Relaxed crystal structures

Gd2MgO4 (Pnma), relaxed in r2SCAN:
{"group": "Pnma", "cell": {"a": 11.202, "b": 3.303, "c": 10.1}, "sites": [["Mg", "4c", 0.2996, 0.25, 0.119], ["Gd", "4c", 0.399, 0.25, 0.3873], ["Gd", "4c", 0.4005, 0.25, 0.8444], ["O", "4c", -0.0287, 0.25, 0.3466], ["O", "4c", 0.2088, 0.25, 0.4823], ["O", "4c", 0.2145, 0.25, 0.7603], ["O", "4c", 0.4596, 0.25, 0.6134]]}
